Relaxed point defects in Li3Ga2N3 (P3m1)

Each is one defect in a periodic cell, named by the atoms that it adds and removes. Nearby atoms may have rearranged, and its site needn't be the most stable one. Unless it was free, the lattice is the bulk crystal's, which may come from another functional.

N in place of one Li atom (Ga24Li35N37, charge -2), loosely relaxed in r2SCAN:
96
Lattice="6.6134 0 -8.1393 -3.3067 5.7273 -8.1393 3.3067 5.7273 8.1393" pbc="T T T"
N 3.292 5.785 -16.075
Li 3.307 5.846 -14.025
Li 4.661 6.578 -11.665
Li 3.27 4.117 -11.643
Li 1.861 6.603 -11.615
N 1.565 4.726 -10.892
N 4.991 4.753 -10.932
N 3.304 7.694 -10.757
Ga 5.004 2.913 -10.22
Ga -0.008 5.642 -10.158
Ga 4.918 8.636 -10.109
Li 3.296 5.731 -9.905
N 4.889 2.877 -8.271
N 6.549 5.794 -8.265
N 0.004 5.748 -8.182
N 4.962 8.644 -8.168
N 1.627 8.55 -8.09
N 3.298 5.714 -7.96
Ga 6.604 3.832 -7.825
Ga -0.046 3.817 -7.636
Ga 3.23 3.807 -7.634
Ga -1.661 6.683 -7.594
Ga 4.909 6.732 -7.6
Ga 3.281 9.585 -7.586
Ga 6.599 9.628 -7.569
Ga 4.979 1.039 -7.526
Ga 1.69 6.642 -7.51
Li 1.502 2.853 -6.128
Li 0.021 5.636 -6.052
Li 4.882 8.724 -6.111
Li 4.979 3.122 -6.03
N 6.794 3.714 -5.985
Li 6.414 5.587 -6.03
Li 1.74 8.6 -6.046
Li 3.476 5.617 -5.891
N 3.135 3.669 -5.674
N -0.049 3.8 -5.708
N 4.988 6.894 -5.656
N 3.287 9.596 -5.665
N 4.88 1.058 -5.526
N -1.549 6.713 -5.547
N 1.615 6.687 -5.512
N 6.601 9.545 -5.546
Ga 3.243 1.92 -4.856
N 5.95 4.202 -4.869
Li 1.655 4.672 -4.852
Li -1.616 4.75 -4.907
Ga 6.565 7.685 -4.864
Li 4.877 10.523 -4.872
Li 6.504 2.235 -4.797
Li 7.95 4.695 -4.809
Ga 0.024 7.627 -4.791
Li 3.386 7.68 -4.831
Li 4.168 4.024 -4.018
Li 5.215 5.833 -4.014
Li -0.017 3.837 -3.72
Li 3.258 9.555 -3.694
Li 1.968 6.494 -3.519
Li 8.442 6.531 -3.504
Li 6.543 3.869 -3.246
N 3.309 1.895 -2.789
N -0.008 2.003 -2.782
N 1.54 4.76 -2.771
N 6.605 7.643 -2.808
N -0.033 7.661 -2.77
N 3.234 7.732 -2.756
N 1.686 10.484 -2.723
N 8.214 4.77 -2.624
N 5.005 4.747 -2.357
Ga 1.646 2.954 -2.107
Ga -0.029 5.68 -2.076
Ga 4.843 8.548 -2.091
Ga 1.683 8.635 -2.021
Ga 4.978 2.875 -1.888
Ga 6.606 5.728 -1.895
Li 3.335 5.693 -1.833
N 1.694 2.854 -0.118
N 4.902 8.553 -0.103
N 6.619 5.805 0.041
N 1.581 8.584 -0.047
N 3.249 5.728 0.195
Ga 3.302 3.848 0.564
Ga 1.591 6.645 0.568
Ga 4.885 6.661 0.558
Li 1.694 2.84 1.993
Li 1.671 8.625 2.029
Li 6.596 5.697 2.053
Li 3.195 5.686 2.244
N 3.323 3.727 2.611
N 1.515 6.717 2.581
N 4.954 6.692 2.596
Li 4.987 4.75 3.236
Li 3.253 7.695 3.249
Li 3.261 4.123 4.639
Li 4.689 6.541 4.648
Li 3.278 5.765 6.386

N in place of one Li atom (Ga24Li35N37, charge +1, atomic moments summing to 0.7 μB), loosely relaxed in r2SCAN:
96
Lattice="6.6134 0 -8.1393 -3.3067 5.7273 -8.1393 3.3067 5.7273 8.1393" pbc="T T T"
N 3.315 5.733 -16.102
Li 3.307 5.727 -14.07
Li 3.297 4.131 -11.621
Li 4.717 6.548 -11.596
Li 1.842 6.555 -11.578
N 1.58 4.728 -10.866
N 5.031 4.748 -10.872
N 3.273 7.735 -10.876
Ga 5.012 2.907 -10.191
Ga 4.862 8.654 -10.162
Ga -0.007 5.621 -10.13
Li 3.281 5.727 -9.885
N 4.938 2.853 -8.186
N 0.003 5.752 -8.167
N 4.966 8.613 -8.204
N 1.629 8.546 -8.121
Ga 6.604 3.828 -7.934
N 3.322 5.717 -7.927
Ga 4.988 0.926 -7.571
Ga -0.006 3.824 -7.617
Ga 3.246 3.827 -7.615
Ga -1.664 6.668 -7.59
Ga 4.922 6.727 -7.616
Ga 3.287 9.552 -7.596
Ga 6.622 9.569 -7.597
Ga 1.69 6.643 -7.502
Li 4.892 2.862 -6.162
Li 6.585 5.791 -6.171
Li 1.534 2.841 -6.097
Li -0.019 5.662 -6.07
Li 1.697 8.623 -6.057
Li 4.92 8.706 -6.096
Li 3.592 5.561 -5.846
N -0.017 3.814 -5.691
N 6.575 3.846 -5.682
N 3.297 9.559 -5.678
N 3.209 3.649 -5.598
N 5.055 6.852 -5.6
N 4.914 1.023 -5.53
N 1.583 6.71 -5.516
N -1.628 6.759 -5.544
N 6.629 9.512 -5.548
N 5.57 4.425 -5.237
Li -1.603 4.745 -4.884
Li 1.609 4.734 -4.917
Li 3.318 7.695 -4.912
Li 4.897 10.492 -4.861
Ga 3.266 1.876 -4.796
Li 6.591 1.901 -4.776
Ga -0.013 7.636 -4.806
Ga 6.624 7.691 -4.805
Li 0.01 3.828 -3.703
Li 3.302 9.535 -3.696
Li 3.481 4.145 -3.598
Li 4.757 6.379 -3.593
Li 6.445 3.909 -3.535
Li 1.928 6.527 -3.524
Li 8.477 6.566 -3.458
Li 0.006 9.799 -3.454
N 3.307 1.892 -2.759
N 1.607 4.74 -2.759
N 8.164 4.752 -2.75
N -0.021 7.646 -2.773
N 6.625 7.646 -2.767
N 3.312 7.685 -2.771
N 0.002 1.992 -2.736
N 1.712 10.448 -2.723
N 4.986 4.757 -2.475
Ga 1.636 2.906 -2.082
Ga 0.018 5.688 -2.065
Ga 1.736 8.609 -2.024
Ga 4.876 8.597 -2.043
Ga 4.997 2.89 -1.926
Ga 6.608 5.68 -1.943
Li 3.311 5.727 -1.757
N 1.66 2.868 -0.057
N 0.003 5.753 -0.056
N 1.635 8.576 -0.054
N 4.951 8.556 -0.069
N 6.628 5.766 0.002
N 3.298 5.72 0.2
Ga 3.318 3.839 0.565
Ga 1.691 6.689 0.551
Ga 4.938 6.658 0.563
Li 1.584 2.901 2.014
Li 1.706 8.625 2.042
Li 6.616 5.667 2.061
Li 3.301 5.726 2.219
N 3.249 3.753 2.607
N 1.57 6.697 2.597
N 4.998 6.686 2.608
Li 5.009 4.737 3.264
Li 3.285 7.695 3.273
Li 1.65 4.789 3.358
Li 4.698 6.515 4.661
Li 3.306 5.735 6.372

N in place of one Li atom (Ga24Li35N37, charge +3, atomic moments summing to 0.8 μB), loosely relaxed in r2SCAN:
96
Lattice="6.6134 0 -8.1393 -3.3067 5.7273 -8.1393 3.3067 5.7273 8.1393" pbc="T T T"
N 3.299 5.718 -16.078
Li 3.343 5.741 -14.036
Li 3.391 4.073 -11.56
Li 1.939 6.619 -11.559
Li 4.552 6.442 -11.369
N 5.143 4.658 -10.893
N 3.304 7.854 -10.894
N 1.995 4.976 -10.297
Ga 4.926 8.688 -10.175
Ga 5.099 2.87 -10.139
Ga -0.209 5.841 -10.038
N 2.974 5.552 -9.726
N 3.179 5.645 -8.345
N 4.946 2.827 -8.186
N 4.972 8.591 -8.213
N -0.043 5.761 -8.144
Ga 4.994 6.694 -7.694
Ga 4.972 0.921 -7.571
Ga 3.298 3.692 -7.583
Ga -0.02 3.815 -7.592
Ga 6.62 3.815 -7.61
Ga 1.553 6.739 -7.571
Ga 3.304 9.548 -7.616
Ga 6.62 9.563 -7.581
Ga -1.716 6.703 -7.523
Li 1.575 2.877 -6.067
Li 5.052 2.866 -6.074
Li -0.024 5.659 -6.062
Li 6.606 5.659 -6.119
Li 1.706 8.645 -6.066
Li 4.893 8.594 -6.14
Li 3.285 5.705 -5.945
N 0.001 3.818 -5.687
N 6.615 3.827 -5.695
N 4.97 6.685 -5.669
N 3.323 9.551 -5.685
N 3.309 3.749 -5.606
N 1.61 6.71 -5.6
N 4.906 0.972 -5.509
N -1.597 6.724 -5.512
N 6.594 9.475 -5.522
Li 4.942 10.475 -5.096
Li 5.015 4.729 -4.959
Li 3.322 7.703 -4.962
Li 6.656 1.992 -4.865
Li 1.591 4.744 -4.916
Li -1.57 4.759 -4.858
Ga 6.587 7.632 -4.861
Ga 3.315 1.887 -4.831
Ga -0.033 7.639 -4.794
Li 0.067 3.775 -3.725
Li 6.61 3.905 -3.732
Li 3.277 9.522 -3.739
Li 4.699 6.507 -3.581
Li 3.321 4.1 -3.537
Li 1.92 6.559 -3.524
N 3.34 1.914 -2.774
N 1.634 4.731 -2.767
N 5.019 4.775 -2.756
N 6.594 7.649 -2.795
N 0.049 7.653 -2.775
N 3.351 7.777 -2.778
N 1.817 10.476 -2.759
N 0.033 1.96 -2.743
N 8.222 4.776 -2.746
Ga 1.59 2.92 -2.005
Ga 5.028 2.978 -2
Ga 0.063 5.649 -2.041
Ga 6.621 5.647 -2.01
Ga 1.734 8.639 -1.994
Ga 4.935 8.333 -1.907
Li 3.316 5.671 -1.76
N 0.002 5.732 -0.081
N 1.666 2.851 -0.045
N 4.936 2.872 -0.045
N 6.608 5.74 -0.043
N 4.952 8.533 -0.014
N 1.64 8.587 -0.046
N 3.288 5.723 0.19
Ga 3.284 3.839 0.579
Ga 4.929 6.618 0.6
Ga 1.659 6.68 0.56
Li 1.598 2.914 2.074
Li 6.602 5.662 2.051
Li 1.699 8.64 2.075
Li 3.279 5.721 2.229
N 3.313 3.749 2.608
N 1.566 6.727 2.587
N 5.019 6.711 2.603
Li 1.594 4.75 3.243
Li 5.028 4.756 3.226
Li 3.282 7.699 3.234
Li 3.336 4.121 4.63
Li 1.886 6.553 4.618
Li 4.69 6.55 4.588
Li 3.265 5.779 6.387

N in place of one Li atom (Ga24Li35N37, charge -1, atomic moments summing to 0.8 μB), loosely relaxed in r2SCAN:
96
Lattice="6.6134 0 -8.1393 -3.3067 5.7273 -8.1393 3.3067 5.7273 8.1393" pbc="T T T"
N 3.291 5.77 -16.084
Li 3.299 5.801 -14.041
Li 3.274 4.116 -11.636
Li 1.849 6.59 -11.613
Li 4.668 6.564 -11.647
N 1.567 4.724 -10.888
N 4.997 4.751 -10.916
N 3.291 7.711 -10.803
Ga 5.006 2.91 -10.217
Ga -0.007 5.635 -10.157
Ga 4.904 8.636 -10.123
Li 3.283 5.729 -9.907
N 4.917 2.875 -8.248
N -0.006 5.745 -8.184
N 6.569 5.772 -8.245
N 4.958 8.625 -8.179
N 1.623 8.546 -8.092
N 3.294 5.723 -7.962
Ga 6.61 3.832 -7.868
Ga -0.031 3.815 -7.631
Ga 3.247 3.821 -7.626
Ga -1.666 6.672 -7.599
Ga 4.912 6.718 -7.602
Ga 3.281 9.577 -7.588
Ga 6.596 9.608 -7.577
Ga 4.976 1.012 -7.534
Ga 1.673 6.642 -7.512
Li 1.521 2.867 -6.121
Li 0.005 5.646 -6.054
Li 4.881 8.703 -6.109
Li 4.966 3.034 -6.041
N 6.743 3.745 -5.973
Li 6.481 5.644 -6.048
Li 1.724 8.606 -6.045
Li 3.434 5.643 -5.902
N 3.173 3.687 -5.656
N -0.041 3.808 -5.705
N 3.286 9.585 -5.668
N 4.996 6.856 -5.645
N 6.599 9.53 -5.55
N 4.886 1.052 -5.526
N -1.588 6.734 -5.548
N 1.597 6.696 -5.513
N 5.954 4.207 -4.929
Li -1.618 4.748 -4.903
Li 1.644 4.683 -4.853
Ga 6.577 7.69 -4.855
Li 4.877 10.507 -4.87
Ga 3.242 1.912 -4.843
Li 6.537 2.125 -4.824
Ga 0.004 7.633 -4.798
Li 3.373 7.684 -4.838
Li 4.045 4.046 -3.934
Li 5.128 5.945 -3.921
Li -0.016 3.837 -3.714
Li 3.265 9.552 -3.694
Li 1.955 6.503 -3.519
Li 8.452 6.547 -3.495
Li 6.518 3.88 -3.278
N 3.315 1.901 -2.782
N -0.003 2.003 -2.767
N 1.551 4.761 -2.765
N 6.608 7.636 -2.798
N -0.039 7.661 -2.773
N 3.249 7.72 -2.76
N 8.195 4.763 -2.669
N 1.689 10.477 -2.722
N 5.009 4.746 -2.372
Ga 1.652 2.95 -2.11
Ga -0.022 5.688 -2.077
Ga 4.846 8.555 -2.082
Ga 1.694 8.628 -2.021
Ga 4.982 2.874 -1.885
Ga 6.613 5.719 -1.89
Li 3.335 5.703 -1.822
N 1.679 2.861 -0.104
N 4.931 8.559 -0.095
N 6.62 5.801 0.038
N 1.591 8.587 -0.048
N 3.258 5.731 0.193
Ga 3.31 3.853 0.561
Ga 1.614 6.663 0.562
Ga 4.894 6.669 0.561
Li 1.67 2.853 1.966
Li 1.68 8.626 2.033
Li 6.599 5.691 2.056
Li 3.23 5.712 2.232
N 3.288 3.743 2.61
N 1.528 6.715 2.584
N 4.966 6.701 2.599
Li 4.989 4.752 3.242
Li 1.443 4.729 3.306
Li 3.265 7.703 3.253
Li 3.275 4.116 4.652
Li 4.69 6.537 4.654
Li 3.282 5.759 6.38

N in place of one Ga atom (Ga23Li36N37, charge +2), loosely relaxed in r2SCAN:
96
Lattice="6.6134 0 -8.1393 -3.3067 5.7273 -8.1393 3.3067 5.7273 8.1393" pbc="T T T"
N 3.334 5.734 -16.051
Li 3.239 5.692 -14.072
Li 3.304 4.112 -11.597
Li 1.939 6.509 -11.607
Li 5.032 6.722 -11.619
N 1.577 4.717 -10.867
N 5.032 4.769 -10.864
N 3.348 7.696 -10.875
Ga -0.018 5.617 -10.217
Ga 5.013 2.917 -10.149
Ga 4.932 8.607 -10.077
Li 3.419 5.76 -9.928
N 4.924 2.864 -8.175
N -0.01 5.731 -8.224
N 6.592 5.734 -8.115
N 4.976 8.598 -8.115
N 3.273 5.749 -7.907
Ga -1.661 6.681 -7.842
Ga 1.644 6.677 -7.824
Ga 4.969 0.968 -7.574
Ga 0.002 3.767 -7.603
Ga 3.28 3.822 -7.575
Ga 6.559 3.835 -7.604
Ga 3.342 9.569 -7.602
Ga 4.945 6.699 -7.537
Ga 6.635 9.541 -7.536
Li -0.009 5.597 -6.169
Li 1.76 8.647 -6.168
Li 1.589 2.877 -6.06
Li 5.004 2.902 -6.058
Li 6.598 5.652 -6.045
Li 4.9 8.634 -6.046
Li 3.374 5.678 -5.931
N 0.003 3.829 -5.67
N 6.618 3.802 -5.67
N 3.287 9.541 -5.668
N -1.195 6.95 -5.583
N 1.18 6.947 -5.591
N 4.916 0.996 -5.531
N 3.284 3.756 -5.528
N 4.997 6.722 -5.507
N -0.01 7.633 -5.537
N 6.629 9.488 -5.507
Ga 3.304 1.905 -4.785
Li 6.611 2.02 -4.823
Li -1.565 4.718 -4.817
Li 1.553 4.704 -4.821
Li 5.042 4.72 -4.833
Ga 6.61 7.633 -4.768
Li 3.308 7.739 -4.817
Li 4.875 10.45 -4.837
Li 6.654 3.811 -3.639
Li -0.025 3.854 -3.64
Li 3.278 9.506 -3.64
Li 3.305 4.146 -3.466
Li 4.697 6.528 -3.455
Li 1.57 6.719 -3.488
Li -0.002 9.441 -3.487
N 3.302 1.904 -2.766
N 6.609 7.633 -2.751
N -0.015 1.994 -2.731
N 5.039 4.732 -2.726
N 8.224 4.703 -2.727
N 1.571 4.775 -2.734
N 3.267 7.698 -2.728
N 1.682 10.425 -2.736
N -0.004 7.632 -2.514
Ga 1.562 2.926 -2.079
Ga 5.057 2.899 -2.079
Ga 6.631 5.646 -2.011
Ga 4.878 8.611 -2.009
Ga -0.01 5.694 -1.938
Ga 1.68 8.596 -1.937
Li 3.209 5.81 -1.79
N 1.653 2.859 -0.087
N 4.953 2.854 -0.086
N 6.628 5.742 -0.036
N 1.651 8.564 0.024
N 4.966 8.558 -0.035
N 3.298 5.681 0.231
Ga 3.305 3.809 0.305
Ga 1.64 6.659 0.604
Ga 4.962 6.656 0.564
Li 1.538 2.924 1.962
Li 6.623 5.662 2.081
Li 1.719 8.613 2.095
Li 3.307 5.799 2.206
N 3.3 3.276 2.549
N 1.592 6.69 2.632
N 5.017 6.691 2.61
Li 1.561 4.713 3.318
Li 5.058 4.716 3.318
Li 3.304 7.727 3.304
Li 1.907 6.525 4.681
Li 4.666 6.512 4.673
Li 3.274 5.597 6.346

N in place of one Ga atom (Ga23Li36N37, charge -2), loosely relaxed in r2SCAN:
96
Lattice="6.6134 0 -8.1393 -3.3067 5.7273 -8.1393 3.3067 5.7273 8.1393" pbc="T T T"
N 3.288 5.682 -16.139
Li 3.321 5.686 -14.097
Li 1.831 6.502 -11.668
Li 3.314 4.122 -11.616
N 1.537 4.716 -10.92
N 5.051 4.682 -10.851
N 3.153 7.643 -10.944
Ga -0.033 5.619 -10.19
Ga 5.047 2.91 -10.129
Li 4.971 7.948 -10.059
Li 3.438 5.824 -10.025
N 4.977 2.815 -8.168
N 0.013 5.703 -8.23
N 3.34 5.673 -7.99
N 5.007 8.476 -8.033
Ga 3.362 9.465 -7.692
Ga 4.963 0.908 -7.581
Ga -0.003 3.784 -7.631
Ga 3.344 3.793 -7.592
Ga 6.642 3.806 -7.606
Ga -1.659 6.632 -7.615
Ga 1.697 6.628 -7.621
Ga 4.964 6.635 -7.556
Ga 6.576 9.5 -7.614
Li 1.619 2.89 -6.113
Li 0.016 5.63 -6.145
Li 6.62 5.649 -6.061
Li 1.69 8.58 -6.125
Li 4.877 8.593 -6.077
Li 5.102 2.814 -6.019
Li 3.316 5.678 -5.941
N 0.021 3.805 -5.698
N 6.658 3.799 -5.665
N -1.557 6.679 -5.657
N 3.271 9.508 -5.71
N 4.872 0.919 -5.58
N 3.339 3.699 -5.559
N 1.611 6.664 -5.603
N 5.02 6.663 -5.504
N 6.602 9.479 -5.526
Li 1.601 4.714 -4.894
Li 5.045 4.702 -4.872
Li 3.276 7.677 -4.923
Li 4.882 10.434 -4.912
Ga 3.3 1.858 -4.842
Ga -0.015 7.537 -4.795
Ga 6.576 7.661 -4.823
Li 6.811 1.806 -4.715
Li -1.579 4.916 -4.741
Li -0.007 3.775 -3.701
Li 3.285 9.514 -3.716
Li 6.6 3.696 -3.648
Li 3.321 4.028 -3.502
Li 1.903 6.505 -3.506
Li 4.646 6.523 -3.547
Li -0.195 9.585 -3.281
N 8.121 5.084 -2.886
N -0.005 1.949 -2.751
N 3.234 1.856 -2.814
N 1.611 4.672 -2.772
N 0.229 7.475 -2.845
N 3.335 7.689 -2.75
N 6.575 7.729 -2.775
N 5 4.749 -2.748
N 1.667 10.414 -2.743
N 8.046 4.003 -2.198
Ga 1.595 2.865 -2.052
Ga 0.001 5.646 -2.088
Ga 5.071 2.874 -2.013
Ga 6.441 5.81 -2.016
Ga 1.718 8.55 -2.05
Ga 4.882 8.647 -2.04
Li 3.285 5.681 -1.783
N 1.667 2.818 -0.082
N 4.925 2.823 -0.057
N 0.017 5.71 -0.052
N 6.601 5.732 -0.076
N 1.646 8.556 -0.06
N 4.985 8.559 -0.06
N 3.294 5.698 0.181
Ga 4.931 6.653 0.546
Ga 3.296 3.795 0.557
Ga 1.656 6.67 0.552
Li 1.602 2.835 2.046
Li 6.56 5.591 2.026
Li 1.691 8.69 2.089
Li 3.315 5.693 2.202
N 3.282 3.69 2.59
N 1.581 6.741 2.574
N 5.002 6.694 2.563
Li 1.641 4.751 3.18
Li 3.328 7.699 3.189
Li 4.934 4.636 3.293
Li 1.873 6.717 4.545
Li 4.703 6.496 4.594
Li 3.422 5.8 6.345

N in place of one Ga atom (Ga23Li36N37, charge -4), loosely relaxed in r2SCAN:
96
Lattice="6.6134 0 -8.1393 -3.3067 5.7273 -8.1393 3.3067 5.7273 8.1393" pbc="T T T"
Li 3.167 5.644 -14.149
Li 1.967 6.577 -11.665
Li 3.388 4.113 -11.633
Li 4.863 6.609 -11.246
N 1.659 4.758 -10.913
N 3.312 7.709 -10.768
N 5.058 4.725 -10.739
Ga 0.057 5.656 -10.208
Ga 5.086 2.896 -10.116
Ga 4.939 8.664 -10.034
Li 3.292 5.7 -9.898
N 0.078 5.787 -8.285
N 1.72 2.923 -8.162
N 5.02 2.812 -8.144
N 4.941 8.581 -8.069
N 6.543 11.385 -8.088
N 3.429 5.69 -7.997
Ga -1.692 6.648 -7.792
Ga 4.957 0.907 -7.599
Ga 3.404 3.825 -7.567
Ga 0.027 3.96 -7.551
Ga 1.766 6.67 -7.569
Ga 6.747 3.753 -7.535
Ga 5.018 6.655 -7.55
Ga 3.221 9.504 -7.522
Ga 6.607 9.539 -7.55
Li 1.63 2.989 -6.069
Li 5.145 2.813 -6.021
Li 6.707 5.632 -6.04
Li 3.413 5.707 -5.96
Li -0.01 5.985 -5.978
Li 4.841 8.578 -6.011
N -1.88 6.545 -5.936
Li 1.495 8.513 -5.933
N 1.794 6.645 -5.691
N 4.857 0.932 -5.55
N 6.725 3.769 -5.633
N 0.042 3.937 -5.644
N 3.242 9.523 -5.617
N 3.402 3.74 -5.545
N 5.091 6.678 -5.508
N 6.568 9.463 -5.505
Li 5.103 4.713 -4.862
Li 1.658 4.862 -4.896
Ga 3.323 1.92 -4.829
Li 6.91 1.883 -4.824
Li -1.536 5.025 -4.838
N -1.11 6.988 -4.759
Li 3.185 7.619 -4.793
Ga 6.637 7.64 -4.788
Li 4.867 10.443 -4.844
Li 0.739 6.815 -4.087
Li -0.357 8.704 -4.08
Li 6.693 3.754 -3.673
Li -0.012 3.935 -3.687
Li 3.287 9.528 -3.672
Li 3.319 4.162 -3.509
Li 4.703 6.559 -3.47
N 3.328 1.931 -2.815
N 0.019 2.001 -2.785
N 5.042 4.738 -2.772
N 1.588 4.77 -2.768
N 8.185 4.711 -2.719
N 6.645 7.634 -2.742
N 3.35 7.777 -2.69
N 1.776 10.475 -2.724
N 0.028 7.657 -2.367
Ga 1.598 2.942 -2.084
Ga 5.036 2.919 -2.01
Ga 6.608 5.625 -2.009
Ga 1.704 8.637 -1.984
Ga 4.915 8.676 -1.997
Ga 0.097 5.685 -1.9
Li 3.116 5.898 -1.879
N 1.722 2.878 -0.158
N 4.931 2.875 -0.078
N 6.582 5.732 -0.029
N 1.687 8.667 0.038
N 0.084 5.714 0.066
N 3.311 5.857 0.086
Ga 4.95 6.742 0.537
Ga 3.329 3.94 0.553
Ga 1.702 6.767 0.601
Li 6.533 5.638 2.103
Li 1.73 8.761 2.138
Li 1.88 2.711 2.159
Li 3.344 5.837 2.169
N 3.324 3.972 2.436
N 1.636 6.791 2.629
N 5.018 6.8 2.585
Li 1.722 4.739 3.246
Li 4.88 4.684 3.331
Li 3.335 7.788 3.279
Li 1.938 6.514 4.666
Li 4.719 6.523 4.65
Li 3.317 5.444 6.238

N in place of one Ga atom (Ga23Li36N37, charge +1, atomic moments summing to 0.8 μB), loosely relaxed in r2SCAN:
96
Lattice="6.6134 0 -8.1393 -3.3067 5.7273 -8.1393 3.3067 5.7273 8.1393" pbc="T T T"
N 3.341 5.734 -16.053
Li 3.253 5.699 -14.065
Li 5.059 6.74 -11.676
Li 3.307 4.119 -11.596
Li 1.934 6.515 -11.605
N 1.575 4.717 -10.877
N 5.034 4.767 -10.865
N 3.348 7.7 -10.882
Ga 5.02 2.917 -10.15
Ga -0.019 5.617 -10.199
Ga 4.933 8.605 -10.082
Li 3.419 5.779 -9.926
N 4.926 2.855 -8.175
N -0.004 5.717 -8.231
N 6.594 5.735 -8.115
N 4.976 8.594 -8.115
N 3.273 5.751 -7.912
Ga -1.637 6.69 -7.736
Ga 1.629 6.691 -7.735
Ga 4.979 0.954 -7.578
Ga 0.003 3.78 -7.605
Ga 3.288 3.833 -7.579
Ga 6.574 3.828 -7.605
Ga 3.332 9.566 -7.604
Ga 4.94 6.69 -7.538
Ga 6.63 9.551 -7.538
Li -0.005 5.609 -6.155
Li 1.749 8.644 -6.154
Li 1.591 2.882 -6.063
Li 5.006 2.898 -6.063
Li 6.601 5.649 -6.048
Li 4.896 8.631 -6.048
Li 3.351 5.692 -5.926
N 0.004 3.828 -5.67
N 6.617 3.801 -5.67
N 3.287 9.543 -5.67
N -1.246 6.915 -5.631
N 1.238 6.915 -5.632
N 4.914 0.994 -5.531
N 3.286 3.756 -5.53
N 4.997 6.722 -5.506
N -0.005 7.633 -5.471
N 6.628 9.485 -5.506
Ga 3.303 1.905 -4.789
Li 6.624 2.01 -4.829
Li -1.562 4.734 -4.823
Li 1.553 4.727 -4.828
Li 5.037 4.721 -4.84
Ga 6.61 7.633 -4.768
Li 3.285 7.731 -4.824
Li 4.875 10.452 -4.841
Li 6.649 3.807 -3.644
Li -0.018 3.852 -3.644
Li 3.276 9.51 -3.645
Li 3.3 4.139 -3.466
Li 4.687 6.528 -3.456
Li 1.54 6.735 -3.539
Li 0 9.412 -3.54
N 3.302 1.904 -2.773
N 6.609 7.632 -2.751
N -0.014 1.995 -2.74
N 5.038 4.731 -2.737
N 8.221 4.701 -2.728
N 1.566 4.773 -2.741
N 3.265 7.701 -2.728
N 1.686 10.422 -2.742
N -0.005 7.631 -2.503
Ga 1.562 2.925 -2.06
Ga 5.056 2.901 -2.06
Ga 6.627 5.639 -2.011
Ga 4.874 8.615 -2.011
Ga -0.009 5.695 -1.943
Ga 1.676 8.598 -1.943
Li 3.194 5.798 -1.787
N 1.641 2.862 -0.092
N 4.963 2.862 -0.092
N 6.622 5.749 -0.036
N 1.649 8.566 0.024
N 4.973 8.562 -0.036
N 3.295 5.682 0.228
Ga 3.302 3.789 0.402
Ga 1.648 6.658 0.6
Ga 4.948 6.657 0.561
Li 1.55 2.917 1.983
Li 6.619 5.662 2.076
Li 1.719 8.616 2.091
Li 3.307 5.781 2.211
N 3.302 3.337 2.509
N 1.591 6.691 2.633
N 5.016 6.693 2.608
Li 1.574 4.704 3.315
Li 5.042 4.708 3.312
Li 3.304 7.726 3.3
Li 1.913 6.518 4.683
Li 4.674 6.512 4.675
Li 3.292 5.591 6.352

N in place of one Ga atom (Ga23Li36N37, charge -1, atomic moments summing to 0.7 μB), loosely relaxed in r2SCAN:
96
Lattice="6.6134 0 -8.1393 -3.3067 5.7273 -8.1393 3.3067 5.7273 8.1393" pbc="T T T"
N 3.293 5.674 -16.134
Li 3.323 5.677 -14.091
Li 1.845 6.511 -11.669
Li 3.324 4.108 -11.615
N 1.562 4.716 -10.913
N 3.154 7.69 -10.92
N 5.052 4.672 -10.846
Ga -0.014 5.614 -10.182
Ga 5.07 2.912 -10.104
Li 4.968 7.934 -10.077
Li 3.428 5.81 -10.018
N 4.964 2.81 -8.157
N -0.003 5.693 -8.227
N 4.97 8.508 -8.078
N 3.325 5.69 -7.993
Ga 4.979 0.906 -7.576
Ga -0.002 3.775 -7.623
Ga 3.34 3.809 -7.588
Ga 6.63 3.81 -7.602
Ga -1.663 6.639 -7.609
Ga 1.674 6.623 -7.616
Ga 4.952 6.649 -7.578
Ga 3.325 9.461 -7.645
Ga 6.564 9.496 -7.613
Li 1.622 2.895 -6.101
Li 0.008 5.616 -6.15
Li 6.601 5.654 -6.082
Li 1.67 8.574 -6.094
Li 4.873 8.599 -6.084
Li 5.099 2.816 -6.027
Li 3.304 5.684 -5.951
N 0.016 3.797 -5.693
N 6.649 3.805 -5.665
N -1.566 6.67 -5.652
N 3.266 9.511 -5.696
N 4.882 0.923 -5.57
N 3.338 3.705 -5.554
N 1.602 6.659 -5.601
N 5.005 6.673 -5.524
N 6.594 9.466 -5.523
Li 1.594 4.715 -4.893
Li 5.028 4.711 -4.902
Li 3.269 7.68 -4.929
Li 4.889 10.43 -4.9
Ga 3.312 1.869 -4.837
Ga -0.029 7.498 -4.795
Ga 6.562 7.646 -4.837
Li 6.807 1.809 -4.714
Li -1.577 4.9 -4.741
Li 6.539 3.707 -3.673
Li -0.003 3.768 -3.698
Li 3.287 9.508 -3.708
Li 4.617 6.519 -3.576
Li 8.453 6.77 -3.587
Li 3.309 4.039 -3.51
Li 1.905 6.504 -3.508
Li 0.062 9.532 -3.473
N 8.053 5.091 -2.858
N 3.246 1.864 -2.8
N 1.608 4.671 -2.764
N 0.24 7.473 -2.841
N 6.585 7.68 -2.766
N 0.001 1.929 -2.742
N 4.999 4.753 -2.74
N 3.342 7.683 -2.745
N 1.689 10.413 -2.747
N 8.257 3.965 -2.471
Ga 0.002 5.641 -2.08
Ga 1.595 2.868 -2.036
Ga 5.021 2.863 -1.999
Ga 1.737 8.537 -2.024
Ga 4.875 8.649 -2.027
Ga 6.318 5.879 -1.946
Li 3.258 5.685 -1.769
N 1.66 2.829 -0.068
N 0.016 5.72 -0.051
N 6.599 5.72 -0.056
N 4.993 8.551 -0.053
N 4.911 2.824 -0.043
N 1.638 8.557 -0.05
N 3.29 5.695 0.193
Ga 3.289 3.796 0.573
Ga 1.654 6.671 0.56
Ga 4.918 6.656 0.577
Li 6.587 5.606 2.031
Li 1.594 2.831 2.056
Li 1.686 8.682 2.094
Li 3.308 5.698 2.214
N 3.281 3.697 2.618
N 1.576 6.729 2.587
N 5.012 6.695 2.577
Li 1.614 4.744 3.155
Li 3.331 7.695 3.195
Li 4.987 4.686 3.253
Li 4.73 6.511 4.599
Li 3.492 5.8 6.369
